Relaxed structures from a DFT study of Ni on Si's site at the 90° Shockley partial in Si (Fd-3m)

They can include metastable forms and reference structures, such as a clean host or a free molecule. Learned potentials proposed many of the starting structures, and made any amorphous part.

The defect in the dipole's cell (NiSi575), relaxed in r2SCAN:
576
Lattice="18.8602 -18.9094 0.0129 21.0645 18.9094 -0.0214 0 0 15.3992" pbc="T T T"
Si 19.637 -16.151 0.012
Si 21.826 -15.348 0.016
Si 15.061 -13.007 0.011
Si 21.737 -12.99 0.013
Si 17.285 -12.208 0.013
Si 23.922 -12.16 0.013
Si 10.547 -9.874 0.015
Si 17.259 -9.842 0.012
Si 23.9 -9.818 0.011
Si 19.486 -9.054 0.012
Si 19.521 -6.693 0.015
Si 26.131 -6.697 0.009
Si 8.26 -5.886 0.009
Si 15.071 -5.898 0.007
Si 21.749 -5.901 0.013
Si 28.343 -5.936 0.031
Si 15.171 -3.53 0.007
Si 21.856 -3.543 0.018
Si 3.679 -2.759 0.015
Si 17.446 -2.755 0.01
Si 24.09 -2.751 0.016
Si 17.747 -0.405 0.018
Si 1.076 0.395 0.017
Si 19.989 0.398 0.004
Si 20.263 2.748 0.013
Si 27 2.705 0.003
Si 33.992 2.691 0.001
Si 7.34 2.793 0
Si 13.745 2.897 0.018
Si 29.314 3.41 0.048
Si 22.513 3.542 0.016
Si 36.206 3.538 -0.006
Si 15.954 3.608 0.009
Si 29.357 5.812 0.023
Si 16.015 5.945 0.007
Si 22.619 5.901 0.009
Si 31.601 6.631 -0.001
Si 18.227 6.712 0.004
Si 24.863 6.675 0.013
Si 24.893 9.042 0.005
Si 18.248 9.058 0.001
Si 20.456 9.849 -0.003
Si 27.13 9.821 0.012
Si 13.838 9.857 0.004
Si 13.809 12.201 0.02
Si 20.421 12.205 -0.011
Si 27.104 12.199 -0.002
Si 22.63 12.994 -0.009
Si 22.534 15.353 -0.016
Si 28.395 -3.596 0.052
Si 30.598 -2.842 0.143
Si 3.344 -0.4 0.074
Si 7.629 0.429 0.07
Si 13.353 0.614 0.266
Si 31.097 -0.6 0.694
Si 11.137 0.617 1.256
Si 33.314 -0.602 1.653
Si 11.722 -3.425 1.807
Si 10.579 2.869 1.76
Si 16.312 -16.151 1.929
Si 18.516 -15.349 1.936
Si 18.418 -12.992 1.935
Si 25.023 -12.959 1.923
Si 13.892 -12.26 1.935
Si 20.626 -12.2 1.935
Si 13.891 -9.867 1.929
Si 20.596 -9.843 1.934
Si 27.186 -9.82 1.909
Si 16.131 -9.065 1.939
Si 29.405 -9.098 1.927
Si 9.431 -9.046 1.942
Si 22.804 -9.043 1.937
Si 29.403 -6.781 1.936
Si 16.167 -6.688 1.943
Si 22.834 -6.693 1.938
Si 9.436 -6.64 1.929
Si 18.415 -5.908 1.941
Si 25.048 -5.91 1.933
Si 11.688 -5.826 1.87
Si 25.138 -3.559 1.941
Si 4.834 -3.538 1.944
Si 18.52 -3.543 1.947
Si 33.746 -2.891 1.915
Si 20.772 -2.751 1.941
Si 14.06 -2.7 1.911
Si 21.039 -0.398 1.936
Si 27.583 -0.428 1.945
Si 23.302 0.395 1.904
Si 37.675 0.396 1.873
Si 23.612 2.744 1.938
Si 4.073 2.76 1.93
Si 16.969 2.759 1.94
Si 32.722 3.377 1.926
Si 19.196 3.546 1.94
Si 25.9 3.502 1.945
Si 6.225 3.608 1.904
Si 12.713 3.733 1.922
Si 32.716 5.793 1.919
Si 19.298 5.901 1.931
Si 25.983 5.874 1.937
Si 12.734 6.041 1.928
Si 21.523 6.696 1.934
Si 8.341 6.768 1.863
Si 14.946 6.75 1.926
Si 28.267 9.023 1.938
Si 14.948 9.081 1.926
Si 21.556 9.056 1.926
Si 17.151 9.849 1.923
Si 23.781 9.844 1.927
Si 17.114 12.191 1.914
Si 23.756 12.209 1.92
Si 19.306 12.991 1.911
Si 25.981 13.003 1.925
Si 19.205 15.342 1.897
Si 21.391 16.143 1.903
Si 21.058 18.5 1.901
Si 31.594 -6.011 2.006
Si 27.352 -2.787 1.968
Si 7.057 -2.707 1.954
Si 14.535 -0.371 2.013
Si 4.475 0.413 1.994
Si 16.754 0.403 1.968
Si 30.372 2.639 2.035
Si 28.248 6.623 1.962
Si 31.578 -3.689 2.064
Si 6.79 -0.34 2.104
Si 29.778 0.341 2.346
Si 11.238 -0.34 3.466
Si 34.265 0.339 3.648
Si 9.467 3.683 3.695
Si 26.088 -9.071 3.841
Si 12.776 -9.033 3.847
Si 12.794 -6.633 3.826
Si 10.661 -2.649 3.755
Si 36.569 -0.417 3.764
Si 1.088 0.401 3.826
Si 26.508 0.37 3.836
Si 33.985 2.702 3.819
Si 13.686 2.787 3.83
Si 36.208 3.53 3.828
Si 9.449 6.008 3.765
Si 18.236 9.038 3.845
Si 20.444 9.838 3.849
Si 20.411 12.195 3.839
Si 27.148 12.246 3.847
Si 16.022 12.955 3.85
Si 22.619 12.984 3.841
Si 22.516 15.342 3.83
Si 18.11 16.145 3.824
Si 19.641 -16.148 3.861
Si 21.828 -15.344 3.866
Si 15.063 -13.013 3.855
Si 21.731 -12.993 3.861
Si 17.286 -12.215 3.859
Si 23.923 -12.195 3.858
Si 10.548 -9.874 3.863
Si 23.888 -9.852 3.858
Si 17.262 -9.85 3.859
Si 19.487 -9.061 3.86
Si 19.521 -6.7 3.861
Si 26.092 -6.744 3.855
Si 28.307 -6.043 3.854
Si 15.056 -5.87 3.866
Si 21.745 -5.905 3.862
Si 8.323 -5.807 3.864
Si 28.327 -3.737 3.867
Si 34.821 -3.612 3.861
Si 15.13 -3.492 3.874
Si 21.849 -3.549 3.862
Si 8.311 -3.39 3.853
Si 3.653 -2.768 3.857
Si 24.075 -2.759 3.862
Si 17.424 -2.741 3.874
Si 3.324 -0.408 3.859
Si 17.725 -0.391 3.934
Si 24.292 -0.405 3.857
Si 13.436 0.428 3.906
Si 19.996 0.398 3.895
Si 20.271 2.75 3.867
Si 26.982 2.699 3.897
Si 7.293 2.892 3.856
Si 22.521 3.542 3.864
Si 15.902 3.56 3.859
Si 29.355 5.82 3.919
Si 15.99 5.914 3.855
Si 22.628 5.905 3.858
Si 31.607 6.631 3.854
Si 18.209 6.688 3.854
Si 24.874 6.686 3.859
Si 11.642 6.771 3.852
Si 11.64 9.09 3.858
Si 24.909 9.06 3.852
Si 13.858 9.812 3.867
Si 27.153 9.85 3.859
Si 13.847 12.131 3.889
Si 30.463 -2.876 3.996
Si 29.319 3.425 3.983
Si 7.701 0.602 4.122
Si 29.898 -0.633 4.526
Si 9.906 0.608 5.125
Si 27.705 -0.62 5.567
Si 10.444 2.853 5.629
Si 11.712 -3.435 5.741
Si 33.434 -0.433 5.674
Si 37.701 0.396 5.685
Si 8.354 6.747 5.715
Si 21.103 18.509 5.731
Si 16.299 -16.156 5.778
Si 18.506 -15.358 5.786
Si 18.412 -12.998 5.787
Si 25.02 -12.945 5.796
Si 13.941 -12.208 5.781
Si 20.62 -12.208 5.788
Si 20.587 -9.852 5.788
Si 13.916 -9.832 5.77
Si 27.193 -9.83 5.761
Si 9.43 -9.053 5.791
Si 22.795 -9.06 5.783
Si 29.399 -9.067 5.792
Si 16.151 -9.048 5.782
Si 16.183 -6.68 5.781
Si 22.817 -6.714 5.787
Si 29.399 -6.747 5.798
Si 9.434 -6.649 5.786
Si 31.607 -6.016 5.819
Si 18.428 -5.904 5.786
Si 25.027 -5.945 5.78
Si 11.682 -5.834 5.765
Si 4.816 -3.552 5.776
Si 25.09 -3.61 5.789
Si 18.535 -3.545 5.787
Si 27.299 -2.903 5.774
Si 33.708 -2.798 5.761
Si 7.025 -2.709 5.769
Si 14.021 -2.694 5.823
Si 20.785 -2.749 5.79
Si 21.074 -0.401 5.812
Si 4.307 0.405 5.815
Si 23.315 0.402 5.808
Si 4.074 2.771 5.78
Si 16.954 2.755 5.79
Si 23.604 2.751 5.798
Si 19.19 3.539 5.788
Si 25.879 3.523 5.803
Si 32.861 3.506 5.78
Si 6.232 3.629 5.799
Si 12.657 3.586 5.757
Si 12.702 5.932 5.765
Si 19.295 5.899 5.782
Si 25.974 5.889 5.793
Si 32.786 5.878 5.773
Si 28.234 6.646 5.824
Si 14.915 6.698 5.784
Si 21.523 6.688 5.782
Si 14.937 9.038 5.794
Si 21.554 9.049 5.774
Si 28.261 9.037 5.795
Si 17.146 9.816 5.772
Si 23.779 9.834 5.776
Si 17.124 12.156 5.76
Si 23.748 12.2 5.766
Si 19.308 12.987 5.763
Si 25.971 12.992 5.768
Si 19.219 15.344 5.751
Si 21.405 16.146 5.757
Si 31.588 -3.7 5.85
Si 6.52 -0.375 5.88
Si 16.599 0.41 5.859
Si 30.638 2.677 5.882
Si 14.273 -0.332 5.954
Si 31.256 0.374 6.109
Si 9.812 -0.373 7.311
Si 10.408 -2.681 7.597
Si 36.733 -0.411 7.643
Si 26.813 0.324 7.594
Si 34.53 0.373 7.566
Si 9.463 3.678 7.589
Si 9.44 6.002 7.643
Si 19.636 -16.15 7.714
Si 21.825 -15.348 7.717
Si 15.073 -12.998 7.711
Si 21.736 -12.991 7.714
Si 17.293 -12.202 7.715
Si 23.921 -12.161 7.713
Si 10.55 -9.871 7.717
Si 17.264 -9.837 7.713
Si 23.899 -9.819 7.711
Si 12.786 -9.056 7.698
Si 19.49 -9.051 7.714
Si 26.106 -9.037 7.687
Si 12.816 -6.669 7.676
Si 19.523 -6.689 7.716
Si 26.13 -6.698 7.703
Si 8.259 -5.885 7.709
Si 15.073 -5.896 7.708
Si 21.752 -5.899 7.715
Si 28.343 -5.933 7.718
Si 28.393 -3.592 7.726
Si 34.816 -3.635 7.66
Si 8.184 -3.511 7.697
Si 15.173 -3.529 7.71
Si 21.858 -3.54 7.718
Si 3.678 -2.758 7.716
Si 17.449 -2.753 7.714
Si 24.093 -2.75 7.712
Si 17.757 -0.404 7.729
Si 24.483 -0.413 7.672
Si 1.072 0.395 7.725
Si 20.004 0.396 7.725
Si 20.266 2.747 7.718
Si 27.037 2.683 7.687
Si 34.02 2.703 7.704
Si 7.337 2.792 7.701
Si 13.744 2.896 7.719
Si 22.516 3.539 7.723
Si 36.226 3.547 7.697
Si 15.953 3.609 7.712
Si 29.373 5.796 7.737
Si 16.014 5.945 7.711
Si 22.619 5.899 7.713
Si 31.611 6.634 7.7
Si 11.644 6.747 7.685
Si 18.226 6.712 7.706
Si 24.864 6.674 7.718
Si 24.893 9.042 7.707
Si 11.642 9.072 7.693
Si 18.247 9.058 7.702
Si 13.849 9.831 7.719
Si 20.455 9.85 7.699
Si 27.128 9.826 7.715
Si 13.83 12.165 7.741
Si 20.421 12.206 7.691
Si 27.103 12.202 7.699
Si 16.025 12.94 7.674
Si 22.63 12.996 7.693
Si 22.535 15.355 7.687
Si 18.109 16.134 7.672
Si 30.615 -2.882 7.8
Si 3.341 -0.398 7.778
Si 7.625 0.428 7.769
Si 29.355 3.38 7.771
Si 13.35 0.614 7.967
Si 31.178 -0.643 8.243
Si 11.134 0.617 8.956
Si 33.351 -0.614 9.312
Si 11.721 -3.425 9.507
Si 10.577 2.869 9.461
Si 16.317 -16.15 9.638
Si 18.519 -15.347 9.641
Si 18.42 -12.99 9.638
Si 25.025 -12.954 9.624
Si 13.896 -12.263 9.636
Si 20.628 -12.198 9.638
Si 13.893 -9.868 9.63
Si 20.599 -9.841 9.636
Si 27.189 -9.81 9.61
Si 16.133 -9.064 9.64
Si 29.404 -9.079 9.63
Si 9.432 -9.046 9.642
Si 22.807 -9.04 9.637
Si 29.403 -6.754 9.637
Si 16.17 -6.686 9.644
Si 22.839 -6.691 9.638
Si 9.436 -6.64 9.629
Si 18.419 -5.905 9.643
Si 25.054 -5.906 9.629
Si 11.688 -5.826 9.57
Si 25.141 -3.558 9.636
Si 4.833 -3.536 9.646
Si 18.529 -3.54 9.649
Si 33.756 -2.899 9.597
Si 27.353 -2.79 9.648
Si 14.059 -2.701 9.612
Si 20.784 -2.749 9.646
Si 27.695 -0.46 9.632
Si 21.091 -0.401 9.646
Si 23.386 0.382 9.619
Si 37.688 0.398 9.611
Si 23.634 2.736 9.636
Si 4.074 2.763 9.632
Si 16.968 2.758 9.642
Si 32.737 3.368 9.627
Si 19.195 3.547 9.641
Si 25.926 3.48 9.635
Si 6.225 3.611 9.605
Si 12.711 3.733 9.623
Si 32.72 5.788 9.619
Si 19.297 5.903 9.633
Si 25.993 5.859 9.631
Si 12.734 6.041 9.631
Si 14.947 6.746 9.636
Si 21.522 6.697 9.634
Si 8.342 6.775 9.564
Si 28.268 9.023 9.636
Si 14.95 9.076 9.643
Si 21.555 9.057 9.627
Si 17.152 9.85 9.625
Si 23.781 9.845 9.628
Si 17.116 12.192 9.617
Si 23.755 12.21 9.621
Si 19.308 12.99 9.616
Si 25.979 13.006 9.625
Si 19.208 15.34 9.603
Si 21.394 16.144 9.609
Si 21.067 18.502 9.623
Si 31.595 -5.996 9.7
Si 7.057 -2.706 9.655
Si 14.532 -0.372 9.713
Si 4.474 0.415 9.697
Si 16.751 0.403 9.669
Si 28.253 6.622 9.659
Si 31.575 -3.665 9.76
Si 6.789 -0.339 9.805
Si 30.421 2.545 9.758
Si 29.95 0.154 10.005
Si 11.235 -0.341 11.164
Si 34.192 0.311 11.367
Si 9.467 3.687 11.396
Si 12.776 -9.036 11.546
Si 26.107 -9.036 11.541
Si 12.794 -6.635 11.525
Si 10.66 -2.649 11.454
Si 36.527 -0.423 11.478
Si 1.095 0.405 11.54
Si 33.974 2.683 11.527
Si 13.686 2.785 11.529
Si 36.199 3.52 11.533
Si 9.449 6.012 11.465
Si 18.236 9.041 11.548
Si 24.911 9.056 11.547
Si 20.412 12.195 11.542
Si 27.147 12.247 11.545
Si 16.017 12.959 11.55
Si 22.619 12.985 11.543
Si 22.516 15.341 11.534
Si 18.102 16.146 11.525
Si 19.646 -16.144 11.565
Si 21.833 -15.337 11.568
Si 15.057 -13.022 11.557
Si 21.739 -12.984 11.562
Si 17.282 -12.218 11.561
Si 23.932 -12.18 11.558
Si 10.549 -9.877 11.562
Si 17.261 -9.852 11.56
Si 23.905 -9.831 11.558
Si 19.488 -9.06 11.561
Si 19.527 -6.698 11.562
Si 26.124 -6.697 11.554
Si 28.342 -5.958 11.555
Si 15.056 -5.871 11.566
Si 21.754 -5.9 11.563
Si 8.323 -5.806 11.563
Si 28.388 -3.62 11.566
Si 34.812 -3.611 11.558
Si 15.131 -3.493 11.573
Si 21.868 -3.544 11.566
Si 8.311 -3.39 11.553
Si 3.653 -2.767 11.56
Si 24.102 -2.755 11.569
Si 17.425 -2.742 11.573
Si 30.5 -2.635 11.604
Si 3.329 -0.406 11.567
Si 17.731 -0.392 11.628
Si 24.407 -0.41 11.582
Si 26.686 0.343 11.584
Si 13.432 0.427 11.604
Si 20.006 0.396 11.584
Si 20.277 2.748 11.562
Si 27.01 2.694 11.594
Si 7.294 2.895 11.556
Si 22.528 3.538 11.556
Si 15.902 3.558 11.561
Si 29.363 5.808 11.603
Si 15.991 5.911 11.559
Si 22.63 5.903 11.553
Si 31.607 6.626 11.55
Si 18.208 6.69 11.555
Si 24.878 6.68 11.55
Si 11.641 6.779 11.552
Si 11.637 9.1 11.557
Si 13.85 9.834 11.573
Si 20.445 9.839 11.55
Si 27.152 9.853 11.554
Si 13.831 12.162 11.597
Si 29.33 3.406 11.66
Si 7.703 0.604 11.821
Ni 29.711 -0.566 12.159
Si 9.907 0.609 12.824
Si 10.445 2.854 13.328
Si 11.711 -3.436 13.44
Si 33.243 -0.47 13.364
Si 37.675 0.39 13.387
Si 8.357 6.756 13.414
Si 21.087 18.508 13.434
Si 16.293 -16.159 13.48
Si 18.502 -15.358 13.488
Si 18.411 -12.999 13.488
Si 25.024 -12.94 13.496
Si 13.919 -12.233 13.481
Si 20.621 -12.205 13.488
Si 13.904 -9.849 13.47
Si 20.592 -9.848 13.487
Si 27.196 -9.818 13.46
Si 9.429 -9.054 13.488
Si 16.142 -9.059 13.482
Si 22.802 -9.05 13.482
Si 29.399 -9.05 13.488
Si 9.434 -6.651 13.484
Si 16.178 -6.688 13.48
Si 22.832 -6.702 13.488
Si 29.393 -6.723 13.496
Si 18.425 -5.909 13.484
Si 25.046 -5.922 13.485
Si 31.573 -5.928 13.5
Si 11.681 -5.835 13.463
Si 4.818 -3.554 13.476
Si 25.128 -3.583 13.499
Si 31.534 -3.573 13.517
Si 18.536 -3.548 13.485
Si 20.788 -2.751 13.487
Si 27.345 -2.845 13.504
Si 33.699 -2.795 13.46
Si 7.027 -2.709 13.469
Si 14.02 -2.696 13.521
Si 27.833 -0.561 13.466
Si 21.08 -0.402 13.497
Si 4.316 0.408 13.517
Si 23.325 0.4 13.486
Si 4.079 2.774 13.48
Si 16.956 2.752 13.487
Si 23.606 2.75 13.491
Si 19.192 3.539 13.482
Si 25.879 3.522 13.492
Si 32.811 3.451 13.478
Si 6.235 3.633 13.499
Si 12.658 3.587 13.455
Si 32.756 5.841 13.473
Si 12.702 5.933 13.462
Si 19.296 5.899 13.479
Si 25.974 5.887 13.486
Si 28.233 6.648 13.505
Si 14.913 6.704 13.483
Si 21.524 6.688 13.478
Si 14.932 9.046 13.491
Si 21.555 9.048 13.473
Si 28.26 9.037 13.485
Si 17.142 9.82 13.472
Si 23.781 9.832 13.473
Si 17.117 12.162 13.462
Si 23.751 12.197 13.465
Si 19.303 12.988 13.463
Si 25.972 12.99 13.467
Si 19.21 15.345 13.452
Si 21.398 16.146 13.458
Si 6.526 -0.374 13.581
Si 14.27 -0.334 13.649
Si 16.595 0.408 13.551
Si 30.564 2.603 13.568
Si 30.949 0.224 13.843
Si 9.815 -0.372 15.01
Si 34.419 0.35 15.237
Si 10.409 -2.682 15.296
Si 36.659 -0.416 15.32
Si 26.717 0.354 15.338
Si 9.465 3.679 15.287
Si 9.441 6.003 15.34
Si 12.782 -9.059 15.396
Si 26.107 -9.036 15.388
Si 12.814 -6.671 15.374
Si 34.796 -3.63 15.368
Si 8.185 -3.512 15.396
Si 24.421 -0.407 15.384
Si 11.645 6.748 15.38
Si 11.64 9.073 15.384
Si 16.015 12.947 15.375
Si 18.092 16.137 15.369
